Relaxed structures: Fm-3m Cu(110) on Pnma SrY2O4(101)

6 cells of Cu(110) on 1 of SrY2O4(101), with [001] along [010]; the film is strained by +2.7% and −4.6% in the plane and +2.0% along its normal. The learned potential PET-MAD placed the film on the substrate, for up to three pairs of terminations. DFT then relaxed up to 6 Å on each side of the interface, with the rest of the substrate held and the rest of the film rigid, and the same atoms of each slab alone.

The interface (60 Cu, 48 O, 12 Sr and 24 Y atoms), relaxed in r2SCAN+rVV10:
144
Lattice="3.4038 0 0 0 15.5546 0 0 0 50.4" pbc="T T F"
O 0.856 3.804 7.321
O 0.875 7.43 7.561
Y 2.556 2.405 7.785
Sr 2.569 5.706 7.848
O 0.852 1.027 8.504
Y 0.843 8.802 9.022
O 0.853 11.057 9.265
O 2.554 3.053 9.829
Y 2.554 12.354 9.844
O 0.849 5.931 10.17
Sr 2.551 0.417 10.252
O 2.546 8.717 10.414
O 0.852 13.825 10.358
Y 0.852 3.711 10.972
Y 2.552 6.655 11.498
O 2.553 11.915 11.981
O 0.85 1.742 12.129
Sr 0.85 9.947 12.064
O 2.552 4.589 12.397
Y 0.851 13.502 12.651
O 0.85 7.326 12.779
O 2.553 14.807 13
Y 2.553 1.411 13.608
O 2.553 9.482 13.891
Sr 0.851 4.919 14.276
Y 0.851 8.184 14.798
O 0.851 12.666 14.784
O 0.851 0.736 15.039
O 2.553 3.114 15.081
O 2.553 6.738 15.336
Y 2.553 11.22 15.322
Sr 2.553 14.485 15.844
O 0.851 9.923 16.229
Y 0.851 2.439 16.512
O 0.851 4.598 17.12
O 2.553 12.183 17.348
Y 2.553 5.961 17.455
O 0.851 14.886 17.774
O 2.553 2.152 18.028
O 0.851 7.464 18.073
Sr 2.553 9.434 18.144
Y 0.851 12.743 18.636
Y 2.553 0.194 19.151
Sr 0.851 3.503 19.643
O 2.553 5.472 19.713
O 0.851 10.784 19.758
O 2.553 13.605 20.013
Y 0.851 6.975 20.331
O 0.851 0.753 20.439
O 2.553 8.339 20.666
Y 2.553 10.498 21.274
O 2.553 3.013 21.558
Sr 0.851 14.006 21.942
Y 0.851 1.716 22.464
O 0.851 6.198 22.451
O 0.851 9.822 22.705
O 2.553 12.201 22.747
O 2.553 0.27 23.002
Y 2.553 4.752 22.988
Sr 2.553 8.017 23.51
O 0.851 3.455 23.895
Y 0.851 11.525 24.178
O 0.851 13.707 24.816
O 2.555 5.604 25.036
Y 2.553 15.034 25.15
O 0.855 8.364 25.377
O 2.555 11.254 25.634
O 0.851 1 25.834
Sr 2.554 2.94 25.793
Y 0.853 6.277 26.267
Y 2.561 9.299 26.759
Sr 0.851 12.626 27.427
O 2.553 14.612 27.429
O 0.847 4.352 27.606
O 2.557 7.128 27.556
O 0.86 10.116 27.806
Y 0.851 0.525 28.051
O 2.553 1.916 28.191
Y 2.548 3.978 28.951
Sr 0.868 7.317 29.505
O 2.572 12.032 29.466
Y 0.872 10.635 29.912
O 2.572 9.092 30.006
O 2.574 5.671 30.283
Cu 2.586 1.786 31.565
Cu 2.579 12.333 31.56
Cu 2.584 14.833 31.596
Cu 2.587 4.277 31.786
Cu 2.579 9.309 31.928
Cu 2.581 6.737 31.989
Cu 0.882 0.469 32.826
Cu 0.884 2.976 32.909
Cu 0.878 10.863 32.929
Cu 0.879 13.485 32.866
Cu 0.879 8.115 33.134
Cu 0.881 5.517 33.172
Cu 2.584 1.691 34.22
Cu 2.582 12.156 34.163
Cu 2.583 14.721 34.197
Cu 2.584 4.229 34.324
Cu 2.582 9.543 34.309
Cu 2.583 6.879 34.405
Cu 0.882 0.416 35.496
Cu 0.882 2.964 35.549
Cu 0.881 10.853 35.532
Cu 0.881 13.413 35.494
Cu 0.882 5.57 35.633
Cu 0.881 8.233 35.622
Cu 2.584 1.696 36.828
Cu 2.584 9.538 36.835
Cu 2.584 12.123 36.796
Cu 2.584 14.689 36.809
Cu 2.584 4.279 36.851
Cu 2.584 6.909 36.866
Cu 0.882 0.428 38.12
Cu 0.882 3.02 38.12
Cu 0.882 5.613 38.12
Cu 0.882 8.205 38.12
Cu 0.882 10.797 38.12
Cu 0.882 13.39 38.12
Cu 2.584 1.724 39.382
Cu 2.584 4.316 39.382
Cu 2.584 6.909 39.382
Cu 2.584 9.501 39.382
Cu 2.584 12.094 39.382
Cu 2.584 14.686 39.382
Cu 0.882 0.429 40.649
Cu 0.882 3.021 40.649
Cu 0.882 5.614 40.649
Cu 0.882 8.206 40.649
Cu 0.882 10.799 40.649
Cu 0.882 13.391 40.649
Cu 2.583 1.723 41.953
Cu 2.583 4.315 41.953
Cu 2.583 6.907 41.953
Cu 2.583 9.5 41.953
Cu 2.583 12.092 41.953
Cu 2.583 14.685 41.953
Cu 0.88 0.425 43.134
Cu 0.88 3.018 43.134
Cu 0.88 5.61 43.134
Cu 0.88 8.203 43.134
Cu 0.88 10.795 43.134
Cu 0.88 13.388 43.134

The slab of Pnma SrY2O4(101) alone (48 O, 12 Sr and 24 Y atoms), relaxed in r2SCAN+rVV10:
84
Lattice="3.4038 0 0 0 15.5546 0 0 0 38.4" pbc="T T F"
O 0.856 3.804 7.632
O 0.875 7.43 7.871
Y 2.556 2.405 8.095
Sr 2.569 5.706 8.159
O 0.852 1.027 8.815
Y 0.843 8.802 9.332
O 0.853 11.057 9.575
O 2.554 3.053 10.139
Y 2.554 12.354 10.154
O 0.849 5.931 10.481
Sr 2.551 0.417 10.563
O 2.546 8.717 10.724
O 0.852 13.825 10.668
Y 0.852 3.711 11.282
Y 2.552 6.655 11.809
O 2.553 11.915 12.291
O 0.85 1.742 12.44
Sr 0.85 9.947 12.375
O 2.552 4.589 12.708
Y 0.851 13.502 12.962
O 0.85 7.326 13.089
O 2.553 14.807 13.31
Y 2.553 1.411 13.918
O 2.553 9.482 14.202
Sr 0.851 4.919 14.586
Y 0.851 8.184 15.108
O 0.851 12.666 15.095
O 0.851 0.736 15.35
O 2.553 3.114 15.392
O 2.553 6.738 15.646
Y 2.553 11.22 15.633
Sr 2.553 14.485 16.155
O 0.851 9.923 16.539
Y 0.851 2.439 16.823
O 0.851 4.598 17.431
O 2.553 12.183 17.658
Y 2.553 5.961 17.766
O 0.851 14.886 18.084
O 2.553 2.152 18.339
O 0.851 7.464 18.384
Sr 2.553 9.434 18.454
Y 0.851 12.743 18.946
Y 2.553 0.194 19.461
Sr 0.851 3.503 19.953
O 2.553 5.472 20.024
O 0.851 10.784 20.069
O 2.553 13.605 20.323
Y 0.851 6.975 20.642
O 0.851 0.753 20.749
O 2.553 8.339 20.977
Y 2.553 10.498 21.585
O 2.553 3.013 21.868
Sr 0.851 14.006 22.253
Y 0.851 1.716 22.775
O 0.851 6.198 22.761
O 0.851 9.822 23.016
O 2.553 12.201 23.058
O 2.553 0.27 23.313
Y 2.553 4.752 23.299
Sr 2.553 8.017 23.821
O 0.851 3.455 24.206
Y 0.851 11.525 24.489
O 0.852 13.697 25.126
O 2.554 5.732 25.286
Y 2.554 15.028 25.451
O 0.852 8.369 25.738
O 2.553 11.205 25.998
O 0.852 1.002 26.11
Sr 2.553 3.011 26.066
Y 0.852 6.216 26.596
Y 2.554 9.227 27.097
O 0.852 4.178 27.488
Sr 0.854 12.607 27.783
O 2.554 14.691 27.756
O 2.554 6.972 28.042
Y 0.852 0.661 28.246
O 0.852 9.748 28.335
O 2.554 1.958 28.783
Y 2.554 4.205 29.166
O 2.555 11.902 29.555
Sr 0.852 7.434 29.971
O 0.852 5.036 30.185
Y 0.853 10.59 30.295
O 2.554 9.154 30.764

The strained slab of Fm-3m Cu(110) alone (60 Cu atoms), relaxed in r2SCAN+rVV10:
60
Lattice="3.4038 0 0 0 15.5546 0 0 0 25.6" pbc="T T F"
Cu 2.591 1.731 7.102
Cu 2.591 4.323 7.102
Cu 2.591 6.916 7.102
Cu 2.591 9.508 7.102
Cu 2.591 12.101 7.102
Cu 2.591 14.693 7.102
Cu 0.889 0.435 8.281
Cu 0.889 3.027 8.281
Cu 0.889 5.62 8.281
Cu 0.889 8.212 8.281
Cu 0.889 10.805 8.281
Cu 0.889 13.397 8.281
Cu 2.591 1.731 9.607
Cu 2.591 4.323 9.607
Cu 2.591 6.916 9.607
Cu 2.591 9.508 9.607
Cu 2.591 12.101 9.607
Cu 2.591 14.693 9.607
Cu 0.89 0.434 10.873
Cu 0.89 3.027 10.873
Cu 0.89 5.619 10.873
Cu 0.89 8.211 10.873
Cu 0.89 10.804 10.873
Cu 0.89 13.396 10.873
Cu 2.592 1.73 12.156
Cu 2.592 4.323 12.156
Cu 2.592 6.915 12.156
Cu 2.592 9.508 12.156
Cu 2.592 12.1 12.156
Cu 2.592 14.692 12.156
Cu 0.89 0.434 13.437
Cu 0.89 3.026 13.437
Cu 0.89 5.619 13.437
Cu 0.89 8.211 13.437
Cu 0.89 10.803 13.437
Cu 0.89 13.396 13.437
Cu 2.591 1.73 14.699
Cu 2.591 4.322 14.699
Cu 2.591 6.915 14.699
Cu 2.591 9.507 14.699
Cu 2.591 12.1 14.699
Cu 2.591 14.692 14.699
Cu 0.89 0.435 15.965
Cu 0.89 3.027 15.965
Cu 0.89 5.62 15.965
Cu 0.89 8.212 15.965
Cu 0.89 10.805 15.965
Cu 0.89 13.397 15.965
Cu 2.591 1.729 17.27
Cu 2.591 4.321 17.27
Cu 2.591 6.913 17.27
Cu 2.591 9.506 17.27
Cu 2.591 12.098 17.27
Cu 2.591 14.691 17.27
Cu 0.888 0.431 18.45
Cu 0.888 3.024 18.45
Cu 0.888 5.616 18.45
Cu 0.888 8.209 18.45
Cu 0.888 10.801 18.45
Cu 0.888 13.394 18.45
